Relaxed point defects in TiSnO4 (Pbcn)

Each is one defect in a periodic cell, named by the atoms that it adds and removes. Nearby atoms may have rearranged, and its site needn't be the most stable one. Unless it was free, the lattice is the bulk crystal's, which may come from another functional.

O in place of one Ti atom (O65Sn16Ti15, charge -3, atomic moments summing to 0.9 μB), loosely relaxed in r2SCAN:
96
Lattice="0 0 -9.8978 9.0888 0 -4.9489 0 -11.8141 0" pbc="T T T"
Sn 9.022 -8.055 -13.705
Ti 6.851 -5.127 -13.627
Sn 6.829 -2.07 -13.587
O 5.568 -9.59 -12.796
O 5.738 -6.518 -12.758
O 5.783 -3.71 -12.813
O 5.535 -0.699 -12.781
O 7.59 -11.488 -11.983
O 7.833 -8.06 -11.975
O 7.902 -5.253 -12.004
O 8.075 -2.216 -11.961
Sn 6.866 -9.767 -11.172
Sn 4.543 -3.857 -11.16
Ti 6.839 -6.676 -11.142
Ti 4.521 -0.792 -11.126
O 1.147 -11.162 -10.324
O 5.582 -11.175 -10.284
O 1.262 -8.106 -10.349
O 5.809 -8.115 -10.336
O 1.183 -5.269 -10.325
O 5.739 -5.278 -10.293
O 1.053 -2.233 -10.332
O 5.574 -2.218 -10.323
O 3.349 -6.541 -9.559
O 3.524 -9.59 -9.478
O 8.075 -9.632 -9.51
O 7.903 -6.536 -9.533
O 3.314 -3.743 -9.495
O 7.846 -3.705 -9.489
O 3.488 -0.639 -9.524
O 8.04 -0.614 -9.548
Ti 4.558 -11.03 -8.66
Sn 4.548 -7.962 -8.683
Sn 9.08 -8.013 -8.689
Ti 2.226 -5.166 -8.7
Ti 6.825 -5.1 -8.673
Sn 2.304 -2.103 -8.704
Sn 6.884 -2.019 -8.67
O 1.175 -6.599 -7.862
O 1.259 -3.754 -7.871
O 5.796 -3.694 -7.873
O 1.117 -9.602 -7.832
O 5.574 -9.597 -7.838
O 5.72 -6.51 -7.832
O 1.182 -0.77 -7.8
O 5.632 -0.626 -7.813
O 8.014 -11.17 -7.058
O 0.023 -10.284 -7.12
O 3.335 -5.321 -7.079
O 7.889 -5.265 -7.066
O 3.489 -11.205 -7.047
O 3.293 -8.142 -7.018
O 7.817 -8.081 -7.049
O 3.556 -2.249 -7.035
O 8.075 -2.195 -7.025
Ti 0.074 -0.572 -6.445
Sn 6.846 -9.764 -6.17
Ti 2.234 -6.712 -6.23
Ti 6.798 -6.687 -6.215
Sn 4.536 -3.881 -6.217
Sn 0.015 -3.778 -6.194
Sn 9.072 -3.783 -6.23
Ti 4.574 -0.822 -6.185
Sn 2.356 -9.802 -6.104
O 1.258 -8.144 -5.395
O 5.737 -8.071 -5.418
O 1.179 -5.293 -5.372
O 5.55 -2.255 -5.374
O 1.024 -2.177 -5.402
O 5.609 -11.194 -5.34
O 5.727 -5.281 -5.34
O 1.199 -11.235 -5.243
O 7.962 -9.516 -4.57
O 3.334 -6.544 -4.606
O 7.888 -6.515 -4.609
O 3.279 -3.707 -4.56
O 7.916 -0.738 -4.623
O 3.484 -0.632 -4.595
O 3.556 -9.59 -4.49
O 7.846 -3.73 -4.539
Ti 2.265 -5.125 -3.754
Ti 0.018 -11.163 -3.686
Ti 4.596 -11.065 -3.698
Sn 4.556 -7.941 -3.716
Sn 2.226 -2.028 -3.749
O 1.034 -9.594 -2.93
O 1.185 -6.549 -2.891
O 1.246 -3.718 -2.94
O 1.087 -0.647 -2.827
O 3.487 -11.192 -2.118
O 3.304 -8.114 -2.064
O 3.35 -5.292 -2.137
O 3.495 -2.233 -2.064
Sn 2.261 -9.777 -1.262
Ti 2.251 -6.692 -1.281
Ti 0.021 -0.62 -0.984

O in place of one Ti atom (O65Sn16Ti15, charge +1, atomic moments summing to 0.8 μB), loosely relaxed in r2SCAN:
96
Lattice="0 0 -9.8978 9.0888 0 -4.9489 0 -11.8141 0" pbc="T T T"
O 8.154 -9.601 -14.191
Sn 6.832 -2.068 -13.587
O 9.013 -10.396 -13.499
O 5.6 -9.613 -12.778
O 5.775 -3.699 -12.809
O 5.753 -6.522 -12.745
O 5.62 -0.646 -12.742
O 7.865 -8.102 -11.952
O 7.907 -5.287 -12.02
O 7.9 -11.241 -11.851
O 8.078 -2.245 -11.95
Ti 4.508 -0.803 -11.159
Sn 6.764 -9.724 -11.078
Ti 6.846 -6.664 -11.127
Sn 4.545 -3.875 -11.149
O 1.161 -11.158 -10.363
O 5.554 -2.224 -10.352
O 5.571 -11.192 -10.285
O 1.21 -8.101 -10.3
O 5.773 -8.082 -10.335
O 1.202 -5.294 -10.254
O 5.756 -5.277 -10.269
O 1.033 -2.233 -10.31
O 7.987 -0.592 -9.575
O 3.48 -9.597 -9.497
O 3.35 -6.528 -9.529
O 7.911 -6.535 -9.513
O 3.33 -3.705 -9.478
O 7.852 -3.69 -9.475
O 3.457 -0.646 -9.542
O 8.022 -9.598 -9.443
Ti 4.458 -11.054 -8.702
Ti 9.016 -11.073 -8.683
Sn 4.508 -7.953 -8.689
Sn 0 -7.725 -8.656
Ti 2.321 -5.105 -8.655
Ti 6.849 -5.095 -8.666
Sn 2.276 -2.078 -8.681
Sn 6.803 -2.013 -8.732
O 0.867 -9.603 -7.973
O 5.517 -9.591 -7.929
O 5.742 -6.552 -7.805
O 1.224 -6.478 -7.763
O 1.279 -3.729 -7.835
O 5.845 -3.67 -7.832
O 1.183 -0.705 -7.76
O 5.615 -0.603 -7.817
O 8.141 -2.14 -7.079
O 3.46 -11.188 -7.04
O 8.016 -11.15 -7.025
O 3.217 -8.199 -7.038
O 7.853 -8.165 -6.965
O 3.392 -5.327 -7.045
O 7.908 -5.291 -7.043
O 3.546 -2.24 -7.022
Ti 0.124 -0.785 -6.361
Sn 6.718 -9.801 -6.336
Ti 2.299 -6.702 -6.152
Ti 6.807 -6.69 -6.229
Sn 0.014 -3.859 -6.187
Sn 4.559 -3.87 -6.191
Ti 4.551 -0.83 -6.203
Sn 2.36 -9.813 -6.032
O 1.238 -8.17 -5.413
O 1.027 -2.228 -5.368
O 5.57 -2.231 -5.375
O 1.075 -11.176 -5.324
O 5.623 -11.189 -5.343
O 5.879 -8.187 -5.333
O 1.203 -5.32 -5.324
O 5.714 -5.328 -5.332
O 3.363 -6.576 -4.571
O 7.878 -6.473 -4.61
O 7.816 -3.715 -4.573
O 7.918 -0.711 -4.601
O 3.47 -0.627 -4.585
O 3.578 -9.593 -4.457
O 3.297 -3.726 -4.536
Ti 4.607 -11.073 -3.697
Sn 0.009 -7.984 -3.711
Sn 4.588 -7.961 -3.675
Ti 2.275 -5.131 -3.704
Ti 6.786 -5.099 -3.724
Sn 2.266 -2.072 -3.735
O 1.038 -9.63 -2.956
O 1.196 -6.553 -2.853
O 1.248 -3.73 -2.904
O 0.957 -0.753 -2.844
O 3.453 -11.224 -2.145
O 3.354 -5.307 -2.1
O 3.506 -2.236 -2.073
O 3.306 -8.116 -2.036
Sn 2.273 -9.752 -1.295
Ti 2.253 -6.695 -1.236
Sn 0.034 -3.845 -1.224
Ti 0.022 -0.634 -0.961

O in place of one Sn atom (O65Sn15Ti16, charge -2), loosely relaxed in r2SCAN:
96
Lattice="0 0 -9.8978 9.0888 0 -4.9489 0 -11.8141 0" pbc="T T T"
Ti 8.891 -10.938 -13.724
Ti 6.929 -5.174 -13.668
Sn 6.812 -2.091 -13.597
O 5.59 -9.62 -12.791
O 5.853 -6.603 -12.761
O 5.808 -3.708 -12.796
O 5.625 -0.632 -12.759
O 7.959 -11.223 -12.008
O 7.927 -5.28 -11.984
O 8.078 -2.216 -11.954
O 8.024 -8.276 -11.735
Sn 4.547 -3.866 -11.155
Ti 4.523 -0.81 -11.153
Sn 6.775 -9.835 -11.095
Ti 6.829 -6.623 -11.118
O 1.277 -8.176 -10.454
O 1.038 -2.194 -10.355
O 1.043 -11.161 -10.279
O 5.593 -11.228 -10.262
O 5.841 -8.124 -10.348
O 5.761 -5.304 -10.3
O 1.222 -5.24 -10.299
O 5.568 -2.202 -10.338
O 8.013 -0.63 -9.552
O 3.513 -9.603 -9.502
O 3.349 -6.527 -9.532
O 7.918 -6.518 -9.525
O 7.829 -3.689 -9.492
O 3.33 -3.637 -9.492
O 3.433 -0.614 -9.547
O 8.032 -9.633 -9.441
Ti 9.061 -11.059 -8.694
Ti 4.469 -11.039 -8.668
Sn 4.528 -7.934 -8.68
Ti 2.277 -5.117 -8.659
Sn 2.258 -2.041 -8.675
Sn 6.823 -2.036 -8.679
Ti 6.828 -5.133 -8.613
O 5.53 -9.596 -7.896
O 5.805 -3.674 -7.853
O 0.001 -8.348 -7.787
O 5.746 -6.518 -7.837
O 1.261 -3.639 -7.849
O 1.077 -0.595 -7.831
O 5.59 -0.617 -7.82
O 0.797 -9.553 -7.668
O 1.248 -6.27 -7.713
O 3.418 -11.155 -7.054
O 7.984 -11.224 -7.087
O 7.822 -8.134 -7.051
O 3.42 -5.255 -7.058
O 7.918 -5.265 -7.077
O 3.251 -8.119 -7.037
O 3.517 -2.198 -7.006
O 8.069 -2.206 -7.019
Sn 6.769 -9.765 -6.284
Ti 0.04 -0.762 -6.279
Ti 2.234 -6.615 -6.248
Sn 0.029 -3.851 -6.175
Sn 4.563 -3.852 -6.178
Ti 4.522 -0.793 -6.19
Sn 2.29 -9.709 -6.106
Ti 6.866 -6.707 -6.127
O 5.576 -11.188 -5.367
O 5.766 -8.116 -5.402
O 1.031 -2.186 -5.388
O 5.57 -2.192 -5.382
O 1.081 -11.175 -5.345
O 1.282 -8.084 -5.326
O 5.751 -5.269 -5.332
O 1.216 -5.243 -5.288
O 7.895 -6.422 -4.667
O 7.87 -9.787 -4.627
O 3.395 -6.5 -4.576
O 7.998 -0.684 -4.585
O 3.459 -0.618 -4.577
O 3.546 -9.597 -4.502
O 3.315 -3.674 -4.529
O 7.87 -3.675 -4.547
Ti 4.581 -11.034 -3.718
Sn 0.009 -7.96 -3.714
Sn 4.563 -7.936 -3.709
Ti 2.353 -5.161 -3.678
Sn 2.263 -2.06 -3.731
O 1.027 -9.634 -2.956
O 1.198 -6.525 -2.863
O 1.268 -3.685 -2.908
O 1.088 -0.628 -2.855
O 3.469 -11.2 -2.115
O 3.343 -8.121 -2.083
O 3.398 -5.291 -2.114
O 3.522 -2.207 -2.075
Sn 2.271 -9.766 -1.296
Sn 0.029 -3.845 -1.263
Ti 0.007 -0.771 -1.252
Ti 2.157 -6.775 -1.181

O in place of one Sn atom (O65Sn15Ti16, charge -4), loosely relaxed in r2SCAN:
96
Lattice="0 0 -9.8978 9.0888 0 -4.9489 0 -11.8141 0" pbc="T T T"
Ti 9.085 -10.745 -13.602
Ti 6.923 -5.185 -13.599
Sn 6.835 -2.072 -13.592
O 5.564 -9.627 -12.782
O 5.834 -3.73 -12.796
O 5.634 -0.643 -12.744
O 5.655 -6.504 -12.636
O 8.012 -11.185 -11.973
O 7.92 -5.289 -11.967
O 8.06 -2.222 -11.922
O 7.787 -8.181 -11.75
Ti 6.873 -6.788 -11.156
Sn 6.801 -9.787 -11.074
Ti 2.194 -6.769 -11.088
Sn 4.562 -3.895 -11.133
Ti 4.551 -0.823 -11.137
O 1.301 -8.157 -10.459
O 1.08 -11.164 -10.282
O 5.621 -11.228 -10.264
O 1.311 -5.167 -10.344
O 1.057 -2.196 -10.346
O 5.589 -2.219 -10.329
O 5.744 -8.146 -10.241
O 5.732 -5.275 -10.222
O 3.532 -9.633 -9.476
O 3.352 -6.541 -9.515
O 7.904 -6.546 -9.485
O 3.352 -3.656 -9.456
O 7.847 -3.697 -9.471
O 3.466 -0.638 -9.529
O 8.019 -0.643 -9.529
O 8.057 -9.645 -9.414
Ti 4.516 -11.043 -8.654
Ti 6.793 -5.169 -8.661
Sn 2.276 -2.069 -8.67
Sn 6.844 -2.063 -8.66
Sn 4.535 -7.943 -8.615
Ti 2.265 -5.15 -8.648
O 5.564 -9.635 -7.852
O 1.119 -9.693 -7.782
O 1.238 -6.373 -7.756
O 1.253 -3.673 -7.844
O 5.81 -3.685 -7.828
O 1.083 -0.664 -7.814
O 5.617 -0.654 -7.804
O 5.771 -6.539 -7.747
O 7.993 -11.209 -7.054
O 7.918 -5.231 -7.089
O 3.485 -11.213 -7.032
O 3.284 -8.115 -7.001
O 7.856 -8.127 -6.991
O 3.398 -5.274 -7.044
O 3.526 -2.228 -6.989
O 8.071 -2.184 -6.995
Ti 2.19 -6.667 -6.253
Ti 0.041 -0.748 -6.276
Sn 2.276 -9.759 -6.166
Sn 6.789 -9.769 -6.194
Sn 4.578 -3.884 -6.171
Sn 0.016 -3.846 -6.165
Ti 4.542 -0.821 -6.183
Ti 6.934 -6.69 -6.113
Ti 9.061 -0.732 -6.084
O 5.665 -8.159 -5.472
O 1.037 -2.2 -5.381
O 5.576 -2.225 -5.36
O 1.099 -11.214 -5.307
O 5.606 -11.228 -5.328
O 1.264 -8.121 -5.34
O 1.195 -5.264 -5.307
O 5.791 -5.289 -5.302
O 8.347 -6.116 -4.826
O 7.943 -9.717 -4.577
O 3.364 -6.513 -4.586
O 3.474 -0.648 -4.562
O 3.523 -9.633 -4.519
O 3.315 -3.692 -4.532
O 7.866 -3.649 -4.525
O 8.023 -0.666 -4.547
O 7.437 -7.048 -4.228
Ti 0.007 -11.102 -3.702
Ti 4.569 -11.031 -3.714
Sn 0.012 -7.989 -3.707
Sn 4.57 -7.934 -3.729
Ti 2.336 -5.168 -3.692
Sn 2.259 -2.061 -3.716
O 1.041 -9.642 -2.928
O 1.192 -6.536 -2.863
O 1.254 -3.684 -2.927
O 1.089 -0.639 -2.831
O 3.478 -11.218 -2.096
O 3.337 -8.132 -2.102
O 3.369 -5.268 -2.129
O 3.544 -2.231 -2.067
Sn 2.294 -9.767 -1.271
Sn 0.019 -3.812 -1.27

O in place of one Sn atom (O65Sn15Ti16, charge -1, atomic moments summing to 0.9 μB), loosely relaxed in r2SCAN:
96
Lattice="0 0 -9.8978 9.0888 0 -4.9489 0 -11.8141 0" pbc="T T T"
Ti 8.871 -10.998 -13.754
Sn 6.803 -2.106 -13.586
O 5.625 -9.618 -12.773
O 9.066 -8.335 -12.847
O 5.862 -6.606 -12.756
O 5.799 -3.71 -12.785
O 5.634 -0.632 -12.742
O 7.985 -11.174 -12.011
O 7.912 -5.268 -11.98
O 8.082 -2.201 -11.956
O 8.133 -8.259 -11.877
Sn 4.518 -3.847 -11.157
Sn 6.753 -9.859 -11.065
Ti 6.765 -6.545 -11.092
Ti 4.509 -0.807 -11.137
O 1.266 -8.172 -10.453
O 5.873 -8.125 -10.375
O 1.035 -2.192 -10.351
O 1.041 -11.167 -10.293
O 1.214 -5.252 -10.29
O 5.734 -5.275 -10.281
O 5.554 -2.205 -10.329
O 5.582 -11.245 -10.238
O 7.916 -6.528 -9.55
O 8.012 -0.615 -9.561
O 3.51 -9.601 -9.496
O 8.047 -9.611 -9.482
O 3.348 -6.537 -9.523
O 3.312 -3.652 -9.486
O 7.827 -3.688 -9.49
O 3.421 -0.619 -9.532
Ti 4.449 -11.042 -8.654
Ti 9.062 -11.044 -8.695
Sn 4.532 -7.942 -8.676
Ti 2.259 -5.137 -8.658
Sn 2.253 -2.056 -8.663
Sn 6.817 -2.03 -8.685
Ti 6.842 -5.121 -8.584
O 5.533 -9.601 -7.898
O 0.799 -9.447 -7.766
O 5.754 -6.522 -7.845
O 1.253 -3.659 -7.841
O 5.81 -3.674 -7.844
O 1.076 -0.594 -7.837
O 5.585 -0.618 -7.807
O 1.252 -6.342 -7.716
O 7.99 -11.22 -7.093
O 7.819 -8.141 -7.05
O 3.41 -5.263 -7.054
O 7.928 -5.274 -7.069
O 3.41 -11.151 -7.036
O 3.259 -8.14 -7.018
O 3.515 -2.201 -6.997
O 8.073 -2.207 -7.031
Sn 6.768 -9.771 -6.279
Ti 0.049 -0.76 -6.275
Ti 2.25 -6.61 -6.234
Sn 4.559 -3.859 -6.176
Sn 0.023 -3.846 -6.17
Ti 4.527 -0.805 -6.18
Sn 2.333 -9.713 -6.056
Ti 6.858 -6.724 -6.124
O 1.081 -11.15 -5.362
O 5.581 -11.189 -5.358
O 5.768 -8.127 -5.392
O 1.032 -2.179 -5.391
O 5.569 -2.199 -5.374
O 1.267 -8.097 -5.347
O 5.753 -5.275 -5.336
O 1.219 -5.247 -5.292
O 7.883 -6.431 -4.658
O 7.885 -9.78 -4.613
O 3.391 -6.515 -4.564
O 7.87 -3.673 -4.555
O 7.982 -0.689 -4.601
O 3.467 -0.615 -4.562
O 3.565 -9.596 -4.458
O 3.314 -3.679 -4.53
Ti 6.929 -5.164 -3.779
Ti 4.597 -11.049 -3.701
Sn 0.007 -7.951 -3.709
Sn 4.569 -7.939 -3.688
Ti 2.353 -5.16 -3.67
Sn 2.266 -2.065 -3.736
O 1.025 -9.627 -2.961
O 1.197 -6.527 -2.864
O 1.269 -3.686 -2.908
O 1.087 -0.619 -2.875
O 3.477 -11.192 -2.103
O 3.347 -8.124 -2.069
O 3.394 -5.289 -2.108
O 3.509 -2.192 -2.072
Sn 2.269 -9.759 -1.294
Sn 0.037 -3.846 -1.263
Ti 0.023 -0.79 -1.279
Ti 2.159 -6.784 -1.181

O in place of one Sn atom (O65Sn15Ti16, charge -3, atomic moments summing to 0.9 μB), loosely relaxed in r2SCAN:
96
Lattice="0 0 -9.8978 9.0888 0 -4.9489 0 -11.8141 0" pbc="T T T"
Sn 6.855 -1.995 -13.613
Ti 6.719 -4.985 -13.5
O 5.571 -9.616 -12.794
O 5.843 -6.554 -12.813
O 5.746 -3.621 -12.755
O 5.629 -0.625 -12.739
O 8.012 -11.176 -11.983
O 7.867 -5.228 -11.967
O 8.045 -2.212 -11.932
O 7.826 -8.179 -11.752
Ti 6.939 -6.786 -11.154
Sn 6.796 -9.785 -11.089
Ti 2.205 -6.768 -11.086
Ti 4.542 -0.811 -11.136
Sn 4.498 -3.875 -11.05
O 1.297 -8.154 -10.469
O 1.101 -11.17 -10.295
O 5.617 -11.219 -10.263
O 5.753 -8.117 -10.271
O 1.242 -5.224 -10.314
O 1.042 -2.216 -10.336
O 5.567 -2.218 -10.304
O 5.724 -5.284 -10.236
O 3.533 -9.621 -9.482
O 3.341 -6.531 -9.503
O 7.918 -6.531 -9.491
O 7.843 -3.695 -9.456
O 3.46 -0.633 -9.522
O 8.014 -0.64 -9.535
O 8.057 -9.64 -9.432
O 3.305 -3.664 -9.42
Ti 4.51 -11.04 -8.661
Ti 0.016 -10.763 -8.664
Ti 6.786 -5.152 -8.672
Sn 2.259 -2.061 -8.656
Sn 6.841 -2.049 -8.651
Sn 4.534 -7.941 -8.633
Ti 2.22 -5.168 -8.619
O 5.557 -9.621 -7.85
O 1.123 -9.682 -7.804
O 1.229 -3.675 -7.833
O 5.811 -3.694 -7.824
O 1.078 -0.657 -7.81
O 5.615 -0.646 -7.799
O 5.778 -6.543 -7.74
O 1.215 -6.389 -7.725
O 8 -11.219 -7.07
O 7.91 -5.271 -7.055
O 3.48 -11.213 -7.036
O 3.301 -8.106 -6.994
O 7.845 -8.133 -7.039
O 3.388 -5.277 -7.039
O 3.52 -2.229 -6.983
O 8.074 -2.198 -6.994
Ti 0.029 -0.741 -6.27
Sn 2.275 -9.758 -6.187
Sn 6.794 -9.785 -6.219
Ti 2.209 -6.67 -6.234
Sn 4.566 -3.881 -6.171
Sn 0.011 -3.838 -6.155
Ti 4.534 -0.814 -6.187
Ti 6.917 -6.712 -6.137
O 5.718 -8.13 -5.437
O 1.026 -2.197 -5.375
O 5.578 -2.221 -5.353
O 1.097 -11.207 -5.319
O 5.604 -11.224 -5.333
O 1.273 -8.122 -5.342
O 1.199 -5.26 -5.294
O 5.772 -5.294 -5.28
O 7.942 -9.773 -4.604
O 3.373 -6.511 -4.571
O 8.16 -6.145 -4.631
O 3.473 -0.645 -4.56
O 8.045 -0.649 -4.576
O 3.529 -9.625 -4.536
O 3.315 -3.691 -4.522
O 7.828 -3.665 -4.514
O 7.932 -7.436 -4.441
Ti 0.004 -11.088 -3.718
Ti 4.563 -11.029 -3.721
Sn 0.024 -7.99 -3.717
Sn 4.561 -7.948 -3.743
Ti 2.328 -5.165 -3.682
Sn 2.263 -2.064 -3.715
O 1.045 -9.64 -2.933
O 1.201 -6.536 -2.862
O 1.263 -3.696 -2.905
O 1.091 -0.641 -2.844
O 3.482 -11.209 -2.102
O 3.359 -8.12 -2.098
O 3.403 -5.279 -2.116
O 3.519 -2.22 -2.039
Sn 2.301 -9.763 -1.278
Sn 0.005 -3.828 -1.26
Ti 0.007 -0.735 -1.167

Ti in place of one O atom (O63Sn16Ti17, charge +2), loosely relaxed in r2SCAN:
96
Lattice="0 0 -9.8978 9.0888 0 -4.9489 0 -11.8141 0" pbc="T T T"
Ti 8.634 -11.042 -13.707
Ti 6.857 -5.164 -13.609
Sn 6.763 -2.121 -13.576
O 5.544 -9.588 -12.801
O 5.782 -3.727 -12.768
O 5.738 -6.518 -12.737
O 5.593 -0.622 -12.748
O 8.004 -11.091 -11.968
O 7.889 -5.284 -11.984
O 8.071 -2.177 -11.962
O 7.827 -8.101 -11.905
Ti 4.493 -0.791 -11.187
Sn 6.776 -9.688 -11.128
Ti 6.806 -6.661 -11.131
Sn 4.534 -3.87 -11.128
Sn 9.083 -3.856 -11.146
Ti 9.073 -0.777 -11.088
O 1.225 -8.116 -10.425
O 5.63 -11.17 -10.325
O 5.725 -8.102 -10.306
O 1.181 -5.279 -10.267
O 1.023 -2.178 -10.298
O 5.505 -2.171 -10.295
O 1.062 -11.07 -10.165
O 5.716 -5.281 -10.248
O 8.021 -9.589 -9.463
O 3.319 -6.533 -9.527
O 7.869 -6.516 -9.522
O 3.288 -3.701 -9.486
O 7.843 -3.719 -9.497
O 7.967 -0.63 -9.522
O 3.372 -9.623 -9.401
O 3.395 -0.508 -9.449
Ti 9.008 -11.011 -8.668
Sn 9.053 -7.906 -8.65
Sn 2.277 -2.111 -8.659
Sn 6.847 -2.134 -8.696
Ti 4.914 -11.156 -8.624
Sn 0.094 -8.041 -8.613
Sn 4.524 -7.907 -8.649
Ti 6.785 -5.152 -8.637
Ti 2.257 -5.146 -8.646
Ti 2.194 -10.814 -8.492
O 5.584 -9.581 -7.902
O 1.222 -3.681 -7.855
O 1.186 -6.487 -7.776
O 5.745 -6.525 -7.781
O 5.799 -3.702 -7.833
O 5.777 -0.686 -7.755
O 1.093 -0.499 -7.84
O 3.606 -11.292 -7.164
O 3.351 -5.235 -7.062
O 8.028 -11.16 -6.977
O 7.828 -8.122 -7
O 3.332 -8.007 -6.989
O 7.899 -5.289 -7.038
O 3.531 -2.212 -7.015
O 8.086 -2.217 -7.007
Sn 6.754 -9.72 -6.224
Ti 2.299 -6.652 -6.173
Ti 6.85 -6.679 -6.151
Sn 4.556 -3.877 -6.167
Ti 9.087 -0.822 -6.238
Sn 2.169 -9.686 -6.064
Ti 4.53 -0.832 -6.146
O 5.742 -8.099 -5.405
O 1.013 -2.187 -5.389
O 5.562 -2.241 -5.355
O 5.593 -11.173 -5.345
O 1.201 -8.011 -5.344
O 5.757 -5.299 -5.308
O 1.202 -5.228 -5.318
O 1.032 -11.271 -5.236
O 3.355 -6.479 -4.567
O 7.926 -0.716 -4.6
O 3.448 -0.603 -4.583
O 3.488 -9.577 -4.499
O 7.857 -9.575 -4.515
O 7.911 -6.595 -4.535
O 3.297 -3.657 -4.52
O 7.845 -3.714 -4.516
Ti 4.549 -10.989 -3.736
Sn 4.544 -7.909 -3.726
Ti 2.253 -5.085 -3.716
Sn 2.256 -2.033 -3.718
O 0.998 -9.576 -2.992
O 1.179 -6.493 -2.857
O 1.239 -3.657 -2.886
O 1.073 -0.602 -2.818
O 3.442 -11.177 -2.093
O 3.314 -8.085 -2.075
O 3.338 -5.269 -2.103
O 3.495 -2.195 -2.043
Sn 2.239 -9.696 -1.41
Ti 2.247 -6.648 -1.254
Sn 0.004 -3.864 -1.225

Ti in place of one O atom (O63Sn16Ti17, charge +4), loosely relaxed in r2SCAN:
96
Lattice="0 0 -9.8978 9.0888 0 -4.9489 0 -11.8141 0" pbc="T T T"
Ti 8.978 -10.872 -13.768
Sn 6.823 -2.093 -13.588
O 5.546 -9.592 -12.813
O 5.714 -6.528 -12.765
O 5.777 -3.693 -12.793
O 5.596 -0.631 -12.823
O 7.951 -11.177 -12.075
O 7.833 -8.113 -11.989
O 7.868 -5.306 -12.017
O 8.058 -2.226 -11.953
Ti 6.782 -6.682 -11.169
Sn 9.07 -3.917 -11.151
Sn 6.803 -9.698 -11.147
Ti 2.269 -6.691 -11.119
Sn 4.534 -3.88 -11.111
Ti 4.589 -0.797 -11.134
Ti 8.652 -0.726 -11.069
O 5.599 -2.216 -10.353
O 1.066 -11.21 -10.276
O 5.632 -11.159 -10.314
O 1.23 -8.135 -10.326
O 5.778 -8.114 -10.324
O 1.183 -5.288 -10.283
O 5.719 -5.295 -10.278
O 7.877 -6.526 -9.556
O 3.522 -0.579 -9.569
O 3.492 -9.597 -9.484
O 8.12 -9.638 -9.54
O 3.337 -6.501 -9.539
O 7.855 -3.71 -9.5
O 3.244 -3.592 -9.462
O 7.899 -0.625 -9.473
Ti 4.512 -11.001 -8.765
Sn 2.043 -1.933 -8.807
Sn 0.01 -7.876 -8.67
Sn 4.518 -7.921 -8.685
Ti 6.795 -5.175 -8.678
Ti 2.266 -5.029 -8.693
Sn 6.777 -2.164 -8.67
O 0.99 -9.646 -7.884
O 5.502 -9.614 -7.864
O 5.692 -0.619 -7.854
O 1.192 -6.504 -7.803
O 5.721 -6.53 -7.808
O 1.19 -3.74 -7.843
O 5.741 -3.728 -7.848
O 8.017 -11.15 -7.069
O 7.838 -8.097 -7.056
O 3.338 -5.257 -7.063
O 7.867 -5.305 -7.079
O 3.382 -11.303 -7.019
O 3.286 -8.099 -7.036
O 8.01 -2.21 -7.018
O 3.595 -2.143 -6.869
Sn 6.788 -9.674 -6.285
Sn 2.257 -9.664 -6.232
Ti 6.795 -6.674 -6.188
Ti 2.257 -6.636 -6.237
Sn 4.533 -3.898 -6.158
Sn 9.038 -3.919 -6.213
Ti 2.354 -0.941 -6.199
Ti 5.023 -0.755 -6.187
Ti 9.031 -0.83 -6.226
O 1.084 -11.324 -5.561
O 1.042 -2.097 -5.477
O 1.234 -8.1 -5.397
O 5.766 -8.105 -5.394
O 5.681 -2.25 -5.391
O 5.716 -11.134 -5.319
O 1.188 -5.282 -5.328
O 5.728 -5.29 -5.326
O 3.43 -0.704 -4.651
O 3.512 -9.644 -4.579
O 8.014 -9.541 -4.59
O 3.343 -6.512 -4.603
O 7.878 -6.511 -4.6
O 3.265 -3.66 -4.515
O 7.853 -3.701 -4.523
O 8.103 -0.685 -4.521
Ti 0.01 -10.972 -3.652
Ti 4.536 -10.974 -3.657
Sn 0.002 -7.916 -3.747
Sn 4.51 -7.932 -3.741
Ti 2.273 -5.172 -3.713
Ti 6.794 -5.123 -3.714
Sn 2.264 -2.135 -3.504
O 1.046 -9.604 -2.944
O 1.191 -6.527 -2.857
O 1.17 -3.733 -2.938
O 1.05 -0.618 -2.922
O 3.447 -11.207 -2.136
O 3.282 -8.128 -2.072
O 3.33 -5.268 -2.104
O 3.54 -2.221 -1.984
Sn 2.267 -9.758 -1.252
O 1.021 -2.245 -0.637
